Relaxed crystal structures

HgGaCl4 (P-1), relaxed in r2SCAN+D4:
{"group": "P-1", "cell": {"a": 6.4, "b": 6.464, "c": 9.334, "alpha": 83.28, "beta": 74.33, "gamma": 61.78}, "sites": [["Hg", "2i", 0.0642, 0.488, 0.1204], ["Ga", "2i", 0.3838, 0.8514, 0.7533], ["Cl", "2i", 0.1149, 0.8235, 0.6696], ["Cl", "2i", 0.2509, 0.4628, 0.3312], ["Cl", "2i", 0.3273, 0.8318, 0.9943], ["Cl", "2i", 0.4128, 0.1691, 0.6773]]}

AgGaCl4 (P-42c), relaxed in r2SCAN+D4:
{"group": "P-42c", "cell": {"a": 5.548, "c": 10.986}, "sites": [["Ag", "2e", 0, 0, 0], ["Ga", "2b", 0.5, 0, 0.25], ["Cl", "8n", 0.2837, 0.2433, 0.1374]]}

Ga2ZrCl6 (Fm-3m), relaxed in r2SCAN+D4:
{"group": "Fm-3m", "cell": {"a": 9.807}, "sites": [["Zr", "4a", 0, 0, 0], ["Ga", "8c", 0.25, 0.25, 0.25], ["Cl", "24e", 0.2505, 0, 0]]}

Cu3GaBr2Cl4 (P31m), relaxed in r2SCAN+D4:
{"group": "P31m", "cell": {"a": 6.713, "c": 6.167}, "sites": [["Ga", "1a", 0, 0, 0], ["Cl", "1a", 0, 0, 0.367], ["Cl", "3c", 0.3099, 0, 0.8908], ["Cu", "3c", 0.3512, 0, 0.5261], ["Br", "2b", "1/3", "2/3", 0.3699]]}

CuBr (F-43m), relaxed in r2SCAN+D4:
{"group": "F-43m", "cell": {"a": 5.627}, "sites": [["Cu", "4a", 0, 0, 0], ["Br", "4c", 0.25, 0.25, 0.25]]}

GaAsCl8 (P-4), relaxed in r2SCAN+D4:
{"group": "P-4", "cell": {"a": 7.198, "c": 5.343}, "sites": [["As", "1a", 0, 0, 0], ["Ga", "1d", 0.5, 0.5, 0.5], ["Cl", "4h", 0.2238, 0.0608, 0.2342], ["Cl", "4h", 0.2473, 0.5517, 0.2843]]}

GaAsCl8 (F-43m), relaxed in r2SCAN+D4:
{"group": "F-43m", "cell": {"a": 10.522}, "sites": [["Ga", "4a", 0, 0, 0], ["As", "4b", 0.5, 0.5, 0.5], ["Cl", "16e", 0.1199, 0.1199, 0.1199], ["Cl", "16e", 0.6133, 0.6133, 0.6133]]}

Ag3GaBr2Cl4 (P31m), relaxed in r2SCAN+D4:
{"group": "P31m", "cell": {"a": 7.558, "c": 6.175}, "sites": [["Ga", "1a", 0, 0, 0], ["Cl", "1a", 0, 0, 0.3638], ["Cl", "3c", 0.2767, 0, 0.9037], ["Ag", "3c", 0.3588, 0, 0.4918], ["Br", "2b", "1/3", "2/3", 0.3379]]}

GaCl3 (C2/m), relaxed in r2SCAN+D4:
{"group": "C2/m", "cell": {"a": 12.012, "b": 6.809, "c": 7.02, "beta": 125.84}, "sites": [["Ga", "4i", 0.1591, 0, 0.231], ["Cl", "4i", 0.1932, 0, 0.5643], ["Cl", "4i", 0.3215, 0, 0.1958], ["Cl", "4g", 0, 0.2393, 0]]}
